Computed properties of CsBaInP2 (P-4m2)

CsBaInP2 was built from RbCaInP2 (P-4m2; itself a randomly generated crystal) by replacing Ca by Ba, then replacing Rb by Cs.

Method
We optimised the atoms and lattice with plane-wave PBEsol in VASP, keeping the symmetry. We then ran MS2 (VASP) on the result. For comparison we relaxed it with the machine-learned potential PET-OMAD-S.

Computing times, on virtual CPUs of a shared server
Method | k-points | One run
PBEsol (VASP) | 7×7×5 | 85 s on 1 CPU
MS2 (VASP) | 7×7×5 | 4.2 min on 1 CPU
PET-OMAD-S | n/a | under 1 s on 1 CPU
One run is the wall time to compute the 5-atom cell from scratch, at fixed geometry with those k-points, plus any analysis of its bands, orbitals and charges, which differs between methods.

A machine-learned potential finds that this structure, once disturbed, distorts and gains at least 155 meV per atom. The density of states is a broadened average over interpolated bands, and can be 20% or more from the value at the Fermi level itself. The orbitals' densities at the program's own Fermi level add up to more than the PBEsol density of states. Two such values in three are over 10% too low, and some by half. The formation energy's elemental references include orthorhombic P.

Structure
The crystal is tetragonal (P-4m2). Its primitive cell in extended XYZ format, in Å:
5
Lattice="-5.0378 0 0 0 -5.0378 0 0 0 7.9979" pbc="T T T"
P 0 -2.519 6.463
P -2.519 0 1.535
Ba -2.519 -2.519 0
Cs 0 0 3.999
In 0 0 0

Properties
Property | PBEsol | PET-OMAD-S | MS2
Band gap (eV) | 0.00 | n/a | 0.32
Formation energy (eV/atom) | −0.325 | −0.345 | n/a
Volume per atom (Å³) | 40.60 | 40.41 | n/a
Density of states at E_F (states/eV per atom) | 0.09 | n/a | n/a

It has no band gap in PBEsol, and the states at the Fermi level are mainly P p.

Stability
At 0 K, PET-OMAD-S finds it unstable, with imaginary vibration at the zone centre (down to 41i cm⁻¹).